Relaxed surfaces of Sc3Ti4ReN8 (Cm)

Miller indices refer to the conventional cell with roughly a = 10.6 Å, b = 6.1 Å, c = 5.3 Å, beta = 109.5°. A slab's termination, or an adsorbate's site, needn't be the most stable one. Unless it was free, the lattice is the bulk crystal's, which may come from another functional.

A (20-1) slab (16 N, 2 Re, 6 Sc and 8 Ti atoms), relaxed in RPBE with the first 16 atoms held:
32
Lattice="6.2119 0 0 -3.106 6.1447 0 0 0 21.6041" pbc="T T F"
N 1.544 1.559 6.16
N 4.668 1.559 6.16
Sc 0 3.115 6.228
N -1.605 4.702 6.211
N 1.605 4.702 6.211
Ti 3.106 2.953 6.399
Ti 3.106 6.123 6.352
Re 3.106 0.2 6.503
N 0 0.038 8.362
Ti 1.6 1.483 8.359
Ti 4.612 1.483 8.359
N 3.106 2.994 8.402
Sc -1.546 4.583 8.423
Sc 1.546 4.583 8.423
N 3.106 0.016 8.538
N 0 3 8.501
Ti 3.106 2.981 10.533
Sc 0 0.068 10.579
N 1.585 1.571 10.61
N 4.627 1.571 10.61
N -1.589 4.609 10.635
N 1.589 4.609 10.635
Ti 0 6.016 10.608
Re 0 3.196 10.756
Ti -1.534 4.535 12.621
Ti 1.534 4.535 12.621
N 0 6.05 12.723
Sc 1.541 1.521 12.777
Sc 4.671 1.521 12.777
N 3.106 3.106 12.761
N 3.106 6.042 12.828
N 0 3.109 12.989

A (20-1) slab with CO added as an adsorbate (1 C, 16 N, 1 O, 2 Re, 6 Sc and 8 Ti atoms), relaxed in RPBE with the first 16 atoms held:
34
Lattice="6.2119 0 0 -3.106 6.1447 0 0 0 21.6041" pbc="T T F"
N 0 3.102 6.136
N 3.106 3.094 6.339
N 3.106 6.033 6.278
Sc 1.54 1.514 6.35
Sc 4.672 1.514 6.35
N 0 6.045 6.375
Ti -1.536 4.529 6.479
Ti 1.536 4.529 6.479
Re 0 3.192 8.379
Sc 0 0.043 8.521
N 1.587 1.573 8.538
N 4.625 1.573 8.538
Ti 3.106 3.014 8.514
N -1.603 4.602 8.478
N 1.603 4.602 8.478
Ti 0 5.962 8.459
N 3.106 0.038 10.584
Ti 1.599 1.497 10.717
Ti 4.613 1.497 10.717
N 0 2.986 10.674
N 3.106 2.992 10.708
Sc -1.525 4.576 10.685
Sc 1.526 4.576 10.685
N 0 0.018 10.781
Ti 3.106 2.981 12.711
N 1.533 1.542 12.836
N 4.679 1.542 12.836
Ti 3.106 6.09 12.757
Re 3.106 0.034 12.924
Sc 0 3.088 12.913
N -1.657 4.594 12.877
N 1.657 4.594 12.877
C 3.106 0.025 14.814
O 3.106 0.03 15.992

A (20-1) slab (16 N, 2 Re, 6 Sc and 8 Ti atoms), relaxed in RPBE with the first 16 atoms held:
32
Lattice="6.2119 0 0 -3.106 6.1447 0 0 0 21.6041" pbc="T T F"
N 0 3.102 6.136
N 3.106 3.094 6.339
N 3.106 6.033 6.278
Sc 1.54 1.514 6.35
Sc 4.672 1.514 6.35
N 0 6.045 6.375
Ti -1.536 4.529 6.479
Ti 1.536 4.529 6.479
Re 0 3.192 8.379
Sc 0 0.043 8.521
N 1.587 1.573 8.538
N 4.625 1.573 8.538
Ti 3.106 3.014 8.514
N -1.603 4.602 8.478
N 1.603 4.602 8.478
Ti 0 5.962 8.459
N 0 6.125 10.55
Ti 1.602 1.502 10.741
Ti 4.61 1.502 10.741
N 0 2.988 10.673
N 3.106 3.011 10.695
Sc -1.536 4.563 10.669
Sc 1.536 4.563 10.669
N 0 0.035 10.772
Re 3.106 0.21 12.588
Ti 3.106 2.96 12.703
Ti 3.106 6.109 12.753
N 1.551 1.56 12.948
N 4.661 1.56 12.948
Sc 0 3.109 12.902
N -1.605 4.701 12.891
N 1.605 4.701 12.891
